Relaxed surfaces of ZnMo2O7 (Pa-3)

Miller indices refer to the conventional cell with roughly a = 9.1 Å. A slab's termination, or an adsorbate's site, needn't be the most stable one. Unless it was free, the lattice is the bulk crystal's, which may come from another functional.

A (100) slab (16 Mo, 56 O and 8 Zn atoms), relaxed in r2SCAN:
80
Lattice="8.8993 0 0 0 8.8993 0 0 0 33.4088" pbc="T T F"
O 3.434 0.794 7.454
O 1.016 5.244 7.454
Mo 3.451 1.361 9.038
O 3.92 3.06 9.036
Mo 0.999 5.811 9.038
O 0.53 7.51 9.036
O 1.858 1.17 9.742
O 2.591 5.62 9.742
O 4.677 0.318 10.065
O 8.672 4.768 10.065
Zn 0.221 0.136 10.224
Zn 4.228 4.585 10.224
O 8.159 1.869 10.399
O 5.19 6.318 10.399
O 6.043 3.708 10.738
O 7.306 8.157 10.738
Mo 7.737 3.458 10.983
Mo 5.611 7.908 10.983
O 3.469 3.969 11.973
O 0.981 8.418 11.973
O 8.069 3.562 12.689
O 5.28 8.012 12.689
O 3.931 1.551 13.404
O 0.519 6.001 13.404
Mo 3.376 3.192 13.523
Mo 1.074 7.642 13.523
O 1.721 3.192 14.027
O 2.729 7.642 14.027
Zn 8.893 4.25 14.418
Zn 4.456 8.7 14.418
O 4.42 4.173 14.737
O 0.03 8.623 14.737
O 6.171 0.732 15.072
O 7.178 5.182 15.072
O 8.299 2.55 15.455
O 5.05 6.999 15.455
Mo 7.797 0.904 15.66
Mo 5.552 5.353 15.66
O 3.401 0.525 16.057
O 1.049 4.974 16.057
O 7.85 0.525 17.352
O 5.499 4.974 17.352
Mo 3.347 0.904 17.749
Mo 1.102 5.353 17.749
O 3.849 2.55 17.953
O 0.6 6.999 17.953
O 1.721 0.732 18.337
O 2.729 5.182 18.337
O 8.869 4.173 18.671
O 4.479 8.623 18.671
Zn 4.443 4.25 18.991
Zn 0.007 8.7 18.991
O 6.171 3.192 19.382
O 7.178 7.642 19.382
Mo 7.825 3.192 19.886
Mo 5.524 7.642 19.886
O 8.38 1.551 20.005
O 4.969 6.001 20.005
O 3.619 3.562 20.72
O 0.83 8.012 20.72
O 7.919 3.969 21.436
O 5.43 8.418 21.436
Mo 3.288 3.458 22.425
Mo 1.162 7.908 22.425
O 1.593 3.708 22.67
O 2.857 8.157 22.67
O 3.709 1.869 23.01
O 0.74 6.318 23.01
Zn 4.671 0.136 23.184
Zn 8.678 4.585 23.184
O 0.227 0.318 23.344
O 4.223 4.768 23.344
O 6.308 1.17 23.667
O 7.041 5.62 23.667
Mo 7.901 1.361 24.371
O 8.369 3.06 24.372
Mo 5.448 5.811 24.371
O 4.98 7.51 24.372
O 7.884 0.794 25.955
O 5.465 5.244 25.955
